Relaxed surfaces of La3O5 (C2/m)

Miller indices refer to the conventional cell with roughly a = 13.9 Å, b = 4.1 Å, c = 9.6 Å, beta = 107.0°. A slab's termination, or an adsorbate's site, needn't be the most stable one. Unless it was free, the lattice is the bulk crystal's, which may come from another functional.

A (11-2) slab (24 La and 40 O atoms), relaxed in r2SCAN with the first 28 atoms held:
64
Lattice="7.2628 0 0 2.2783 11.5773 0 0 0 26.9289" pbc="T T F"
O 3.966 8.017 11.03
O 6.49 1.708 11.439
La 1.633 2.493 11.723
La 2.328 6.406 11.658
O 7.35 5.127 11.812
La 3.235 10.117 11.825
La 5.165 3.832 11.998
O 8.312 8.822 12.011
La 6.767 11.456 12.1
La 6.072 7.543 12.165
O 6.895 0.664 12.385
O 4.434 5.933 12.793
O 3.791 1.993 12.897
O 5.384 9.754 12.892
O 1.19 2.751 14.032
O 1.875 6.567 14.037
O 2.825 10.388 14.135
O 5.349 4.08 14.544
La 7.754 4.865 14.829
La 8.45 8.778 14.764
La 7.078 0.911 14.931
O 6.209 7.499 14.917
La 4.024 6.204 15.103
O 7.171 11.194 15.117
La 3.348 2.251 15.206
La 4.931 9.915 15.27
O 5.754 3.036 15.49
O 3.293 8.305 15.899
O 4.229 1.739 7.994
O 5.939 9.416 8.028
O 5.056 5.603 8.052
O 2.682 10.95 8.168
La 3.525 3.896 8.622
La 5.177 11.496 8.629
La 4.407 7.698 8.715
La 6.354 1.432 8.936
O 1.1 2.963 9.005
O 1.993 6.644 9.1
La 7.95 8.97 9.124
La 7.169 5.151 9.182
O 3.06 9.941 9.188
O 5.567 3.49 9.738
O 6.481 7.34 9.875
O 7.348 11.145 9.856
O 2.369 0.349 10.899
O 3.06 4.194 10.929
O 1.921 0.549 16
O 2.612 4.395 16.03
O 7.174 5.176 17.073
O 8.041 8.981 17.054
O 6.677 1.254 17.191
O 4.199 6.38 17.741
La 7.353 11.17 17.747
La 6.571 7.352 17.804
O 5.266 9.677 17.829
O 3.881 1.781 17.924
La 5.889 3.312 17.993
La 2.852 8.623 18.214
La 1.455 0.848 18.306
La 2.082 4.826 18.3
O 4.577 5.371 18.761
O 0.751 3.005 18.935
O 8.583 6.905 18.901
O 2.203 10.718 18.877

A (20-1) slab (12 La and 20 O atoms), relaxed in r2SCAN:
32
Lattice="4.0711 0 0 2.0356 10.0962 0 0 0 26.7795" pbc="T T F"
O 4.071 7.554 7.824
O 4.071 0.984 8.135
O 2.036 4.286 8.146
La 2.036 8.605 8.419
La 2.036 2.022 8.661
La 4.071 5.393 8.718
O 4.071 9.513 9.721
O 2.036 6.768 10.093
O 4.071 3.481 10.41
O 2.036 0.536 10.673
La 2.036 4.69 11.748
La 4.071 8.104 11.82
La 4.071 1.442 11.966
O 4.071 5.837 12.393
O 2.036 9.152 12.453
O 2.036 2.469 12.598
O 2.036 4.757 14.181
O 4.071 8.171 14.327
O 4.071 1.389 14.386
La 4.071 5.784 14.814
La 2.036 2.536 15.031
La 2.036 9.218 14.959
O 2.036 6.69 16.106
O 4.071 3.745 16.37
O 2.036 0.458 16.687
O 2.036 7.81 17.058
La 4.071 1.834 18.062
La 2.036 5.204 18.119
La 4.071 8.717 18.36
O 2.036 2.94 18.634
O 4.071 6.242 18.645
O 2.036 9.768 18.955

A (31-3) slab (30 La and 50 O atoms), relaxed in r2SCAN:
80
Lattice="9.268 0 0 -0.8971 11.7652 0 0 0 27.4869" pbc="T T F"
O 6.761 1.04 8.005
O 6.899 5.08 8.111
O 6.58 8.887 8.083
La 5.665 3.176 8.249
O 3.989 4.777 8.296
La 5.182 6.868 8.379
O 3.676 8.735 8.367
La 5.054 10.563 8.35
O 0.331 11.205 9.402
La 8.532 1.154 9.599
La 8.025 8.919 9.851
O 7.224 3.067 10.03
La 8.238 5.213 9.956
O 4.32 2.71 10.219
O 6.751 6.981 10.205
O 6.63 10.835 10.178
O 0.441 7.144 10.313
O 3.676 10.861 10.302
O 1.119 2.615 10.412
La 2.863 4.62 10.397
O 3.895 6.762 10.412
La 2.559 8.657 10.527
O 0.579 10.51 10.657
La 3.019 0.826 10.767
O 7.786 1.373 11.955
La 5.87 3.015 12.027
La 5.282 10.844 12.134
La 5.555 6.875 12.211
O 4.361 4.783 12.277
O 7.485 5.03 12.361
O 4.195 8.817 12.429
O 1.44 4.9 12.475
O 4.797 0.924 12.62
O 1.341 8.788 12.731
O 7.42 8.772 12.697
O 1.872 0.869 12.784
La 0.445 2.795 12.861
O 8.121 0.459 13.043
La 0.058 6.813 12.973
La -0.099 10.565 13.218
La 3.106 5.018 14.269
O 5.05 3.358 14.444
La 2.948 8.769 14.514
La 3.459 1.022 14.626
O 2.031 2.948 14.703
O 1.666 6.795 14.756
O 4.854 6.81 14.79
O 8.374 2.893 14.866
O 1.566 10.682 15.012
O 8.079 6.765 15.058
O 4.789 10.553 15.126
O 7.913 10.8 15.21
La 6.72 8.707 15.276
La 6.992 4.739 15.353
La 7.301 0.802 15.46
O 5.385 2.444 15.532
La 0.884 2.991 16.72
O 2.427 5.072 16.83
La 0.447 6.925 16.96
O 2.784 1.202 17.075
O 8.379 8.821 17.075
La 0.143 10.962 17.09
O 8.598 4.721 17.185
O 2.565 8.439 17.174
O 8.852 1.107 17.268
O 5.644 4.747 17.309
O 5.523 8.601 17.282
O 5.947 0.75 17.457
La 4.036 10.37 17.531
La 4.249 6.663 17.636
La 4.639 2.663 17.888
O 2.675 4.377 18.085
La 7.221 5.019 19.137
O 8.599 6.847 19.12
La 7.092 8.715 19.107
La 7.506 0.641 19.238
O 8.285 10.805 19.191
O 5.695 6.695 19.404
O 5.375 10.502 19.375
O 6.41 2.777 19.482

A (201) slab (36 La and 60 O atoms), relaxed in r2SCAN with the first 38 atoms held:
96
Lattice="8.1422 0 0 -2.0356 13.433 0 0 0 29.9659" pbc="T T F"
O 2.036 11.634 12.536
O 6.107 11.634 12.536
O 2.036 3.065 12.606
O 6.107 3.065 12.606
O 0 7.099 12.595
O 4.071 7.099 12.595
La 2.036 5.393 13.333
La 6.107 5.393 13.333
La 0 2.131 13.356
La 4.071 2.131 13.356
O 2.036 0.634 13.801
O 6.107 0.634 13.801
O 2.036 9.03 14.128
O 6.107 9.03 14.128
O 0 4.403 14.208
O 4.071 4.403 14.208
O 0 12.799 14.535
O 4.071 12.799 14.535
La 0 8.04 15.002
La 4.071 8.04 15.002
La 2.036 11.302 14.979
La 6.107 11.302 14.979
O 2.036 6.334 15.74
O 6.107 6.334 15.74
O 0 10.368 15.729
O 4.071 10.368 15.729
O 0 1.799 15.799
O 4.071 1.799 15.799
La 0 4.197 16.531
La 4.071 4.197 16.531
La 2.036 0.882 16.58
La 6.107 0.882 16.58
O 2.036 3.281 17.311
O 6.107 3.281 17.311
O 0 8.145 17.381
O 4.071 8.145 17.381
O 2.036 12.179 17.371
O 6.107 12.179 17.371
O 2.081 11.524 7.858
O 6.056 11.529 7.859
O 6.102 1.587 8.327
La 4.069 10.43 8.597
La -0.003 10.637 8.553
La 4.263 0.233 8.712
La 7.947 0.236 8.715
O 1.978 9.03 9.038
O 6.163 9.041 9.028
O -0.002 12.923 9.344
O 0.062 4.021 9.544
O 4.011 4.035 9.558
O 4.067 12.541 9.557
O 2.032 7.738 9.738
O 6.113 7.747 9.726
La 6.103 3.095 10.159
La -0.002 6.272 10.235
La 2.04 3.13 10.294
La 4.074 6.288 10.272
O -0.001 10.29 10.925
O -0.001 1.036 11.028
O 4.063 1.054 11.022
O 2.031 5.376 11.019
O 6.112 5.415 10.986
O 4.071 10.076 11.004
La -0.002 12.64 11.718
La 2.008 9.279 11.757
La 6.134 9.275 11.755
La 4.074 12.541 11.854
La 6.11 7.253 18.042
La -0.006 10.495 18.106
La 4.052 10.47 18.092
La 2.035 7.187 18.155
O -0.028 5.693 18.68
O 4.122 5.692 18.686
O 2.078 0.615 18.853
O 6.07 0.68 18.865
O 6.086 9.533 18.867
O 2.02 9.448 19.042
O 0.112 4.41 19.392
O 3.973 4.412 19.402
La 2.047 2.743 19.745
La 2.133 13.097 19.742
La 6.068 13.059 19.735
La 6.12 2.932 19.945
O 4.115 11.536 20.302
O 6.147 7.266 20.411
O -0.343 11.364 20.371
O 0.035 1.849 20.504
O 4.062 1.811 20.544
O 2.058 6.878 20.618
La -0.193 6.18 21.238
La 4.316 6.202 21.233
La 6.183 9.536 21.176
La 2.067 9.213 21.319
O 6.122 4.765 21.593
O -0.01 8.446 21.983
O 4.136 8.47 21.952
